Relaxed crystal structures

In3Te2Se (I4/mmm), relaxed in r2SCAN+rVV10:
{"group": "I4/mmm", "cell": {"a": 4.292, "c": 18.31}, "sites": [["In", "2a", 0, 0, 0], ["In", "4e", 0, 0, 0.3425], ["Te", "4e", 0, 0, 0.1672], ["Se", "2b", 0, 0, 0.5]]}

TaTeSe (P-3m1), relaxed in r2SCAN+rVV10:
{"group": "P-3m1", "cell": {"a": 3.57, "c": 13.611}, "sites": [["Ta", "2c", 0, 0, 0.2275], ["Se", "2d", "1/3", "2/3", 0.1112], ["Te", "2d", "1/3", "2/3", 0.3666]]}

TaTeSe (P-3m1), relaxed in PBEsol:
{"group": "P-3m1", "cell": {"a": 3.528, "c": 13.368}, "sites": [["Ta", "2c", 0, 0, 0.2253], ["Se", "2d", "1/3", "2/3", 0.1066], ["Te", "2d", "1/3", "2/3", 0.3673]]}

Sc2Se3 (R-3m), relaxed in r2SCAN+rVV10:
{"group": "R-3m", "cell": {"a": 3.856, "c": 28.111}, "sites": [["Se", "3a", 0, 0, 0], ["Sc", "6c", 0, 0, 0.3964], ["Se", "6c", 0, 0, 0.2226]]}

In5Te4Se4 (P2/m), relaxed in r2SCAN+rVV10:
{"group": "P2/m", "cell": {"a": 7.178, "b": 4.054, "c": 14.207, "beta": 102.03}, "sites": [["In", "1a", 0, 0, 0], ["Te", "2m", 0.3809, 0, 0.1136], ["Te", "2n", 0.8151, 0.5, 0.1053], ["In", "2m", 0.4222, 0, 0.3076], ["In", "2n", 0.9285, 0.5, 0.3018], ["Se", "2m", 0.7934, 0, 0.3886], ["Se", "2n", 0.2902, 0.5, 0.3948]]}

Sc5Te6Se2 (C2/m), relaxed in r2SCAN+rVV10:
{"group": "C2/m", "cell": {"a": 6.975, "b": 12.094, "c": 26.535, "beta": 95.13}, "sites": [["Sc", "2a", 0, 0, 0], ["Te", "4i", 0.6846, 0, 0.0632], ["Te", "8j", 0.6887, 0.3321, 0.0638], ["Sc", "4i", 0.3759, 0, 0.1297], ["Sc", "8j", 0.3769, 0.3353, 0.1297], ["Te", "4i", 0.0678, 0, 0.1954], ["Te", "8j", 0.0638, 0.3323, 0.1944], ["Sc", "4i", 0.7538, 0, 0.2621], ["Te", "4i", 0.4361, 0, 0.3215], ["Te", "8j", 0.443, 0.331, 0.3214], ["Sc", "4i", 0.1284, 0, 0.3937], ["Sc", "8j", 0.1326, 0.3347, 0.3937], ["Se", "4i", 0.8143, 0, 0.4418], ["Se", "8j", 0.814, 0.3333, 0.4404]]}

Sc5Te6Se2 (C2/m), relaxed in PBEsol:
{"group": "C2/m", "cell": {"a": 6.886, "b": 11.93, "c": 26.347, "beta": 95.06}, "sites": [["Sc", "2a", 0, 0, 0], ["Te", "4i", 0.6804, 0, 0.062], ["Te", "8j", 0.6893, 0.3306, 0.0628], ["Sc", "4i", 0.3748, 0, 0.1293], ["Sc", "8j", 0.3761, 0.336, 0.1293], ["Te", "4i", 0.07, 0, 0.1957], ["Te", "8j", 0.0615, 0.3309, 0.1944], ["Sc", "4i", 0.7516, 0, 0.2613], ["Te", "4i", 0.4288, 0, 0.3192], ["Te", "8j", 0.4418, 0.3289, 0.3192], ["Sc", "4i", 0.1246, 0, 0.3916], ["Sc", "8j", 0.1306, 0.3353, 0.3916], ["Se", "4i", 0.8119, 0, 0.4411], ["Se", "8j", 0.8112, 0.3333, 0.439]]}

Sc5Te4Se4 (C2/m), relaxed in r2SCAN+rVV10:
{"group": "C2/m", "cell": {"a": 6.923, "b": 12.025, "c": 25.828, "beta": 98.71}, "sites": [["Sc", "2a", 0, 0, 0], ["Te", "4i", 0.7006, 0, 0.0663], ["Te", "8j", 0.705, 0.3319, 0.0666], ["Sc", "4i", 0.4081, 0, 0.1357], ["Sc", "8j", 0.4098, 0.335, 0.1358], ["Te", "4i", 0.1164, 0, 0.204], ["Te", "8j", 0.1123, 0.3325, 0.2031], ["Sc", "4i", 0.8215, 0, 0.2774], ["Se", "4i", 0.5378, 0, 0.3327], ["Se", "8j", 0.508, 0.3402, 0.331], ["Sc", "4i", 0.2293, 0, 0.3899], ["Sc", "8j", 0.2084, 0.3241, 0.3908], ["Se", "4i", 0.9327, 0, 0.4529], ["Se", "8j", 0.9085, 0.334, 0.4411]]}

Sc5Te4Se4 (P-1), relaxed in r2SCAN+rVV10:
{"group": "P-1", "cell": {"a": 6.917, "b": 6.914, "c": 25.795, "alpha": 83.38, "beta": 98.83, "gamma": 119.5}, "sites": [["Sc", "1a", 0, 0, 0], ["Te", "2i", 0.695, 0.9876, 0.0665], ["Te", "2i", 0.0313, 0.6502, 0.0668], ["Te", "2i", 0.3665, 0.3226, 0.0667], ["Sc", "2i", 0.3955, 0.9723, 0.1362], ["Sc", "2i", 0.7323, 0.6424, 0.1362], ["Sc", "2i", 0.0627, 0.3023, 0.1365], ["Te", "2i", 0.0969, 0.9568, 0.2047], ["Te", "2i", 0.427, 0.6237, 0.2038], ["Te", "2i", 0.7603, 0.2934, 0.2036], ["Sc", "2i", 0.7964, 0.9441, 0.279], ["Se", "2i", 0.5079, 0.9331, 0.3341], ["Se", "2i", 0.822, 0.6188, 0.3342], ["Se", "2i", 0.1404, 0.2539, 0.3306], ["Sc", "2i", 0.198, 0.9228, 0.3929], ["Sc", "2i", 0.4854, 0.5588, 0.3901], ["Sc", "2i", 0.8512, 0.2692, 0.3929], ["Se", "2i", 0.9106, 0.94, 0.4557], ["Se", "2i", 0.2053, 0.575, 0.4435], ["Se", "2i", 0.5376, 0.2428, 0.4435]]}

Sc5Te4Se4 (P-1), relaxed in r2SCAN:
{"group": "P-1", "cell": {"a": 6.961, "b": 6.958, "c": 26.018, "alpha": 83.48, "beta": 98.85, "gamma": 119.44}, "sites": [["Sc", "1a", 0, 0, 0], ["Te", "2i", 0.6982, 0.9881, 0.0672], ["Te", "2i", 0.0324, 0.6529, 0.0674], ["Te", "2i", 0.3653, 0.3209, 0.0673], ["Sc", "2i", 0.3966, 0.9735, 0.1361], ["Sc", "2i", 0.7331, 0.6428, 0.1361], ["Sc", "2i", 0.0642, 0.3043, 0.1364], ["Te", "2i", 0.0959, 0.9587, 0.2037], ["Te", "2i", 0.4302, 0.6275, 0.203], ["Te", "2i", 0.7614, 0.2932, 0.2028], ["Sc", "2i", 0.7988, 0.9461, 0.2794], ["Se", "2i", 0.5143, 0.937, 0.3346], ["Se", "2i", 0.8264, 0.6247, 0.3347], ["Se", "2i", 0.141, 0.2543, 0.3309], ["Sc", "2i", 0.2024, 0.9274, 0.393], ["Sc", "2i", 0.4869, 0.561, 0.3892], ["Sc", "2i", 0.8559, 0.2737, 0.393], ["Se", "2i", 0.9152, 0.9446, 0.4556], ["Se", "2i", 0.2104, 0.5804, 0.4423], ["Se", "2i", 0.542, 0.2488, 0.4423]]}

Sc5Te4Se4 (C2/m), relaxed in r2SCAN+rVV10:
{"group": "C2/m", "cell": {"a": 13.844, "b": 7.665, "c": 7.78, "beta": 123.37}, "sites": [["Sc", "2a", 0, 0, 0], ["Sc", "2c", 0, 0, 0.5], ["Sc", "2d", 0, 0.5, 0.5], ["Sc", "4f", 0.25, 0.25, 0.5], ["Te", "4i", 0.2504, 0, 0.2216], ["Te", "4i", 0.7482, 0, 0.2296], ["Se", "8j", 0.5136, 0.2519, 0.2662]]}

Sc5Te4Se4 (P1), relaxed in r2SCAN+rVV10:
{"group": "P1", "cell": {"a": 7.54, "b": 7.803, "c": 7.87, "alpha": 60.81, "beta": 78.05, "gamma": 60.83}, "sites": [["Sc", "1a", 0, 0, 0], ["Sc", "1a", 0.0038, 0.5271, 0.008], ["Sc", "1a", 0.0348, 0.0021, 0.5106], ["Sc", "1a", 0.5183, 0.2274, 0.5175], ["Sc", "1a", 0.9817, 0.5274, 0.4909], ["Te", "1a", 0.2674, 0.2167, 0.8474], ["Te", "1a", 0.2828, 0.7077, 0.3423], ["Te", "1a", 0.2943, 0.7013, 0.849], ["Te", "1a", 0.7524, 0.3002, 0.1643], ["Se", "1a", 0.2422, 0.2385, 0.343], ["Se", "1a", 0.7737, 0.7947, 0.1596], ["Se", "1a", 0.7786, 0.2818, 0.6609], ["Se", "1a", 0.7853, 0.7992, 0.66]]}
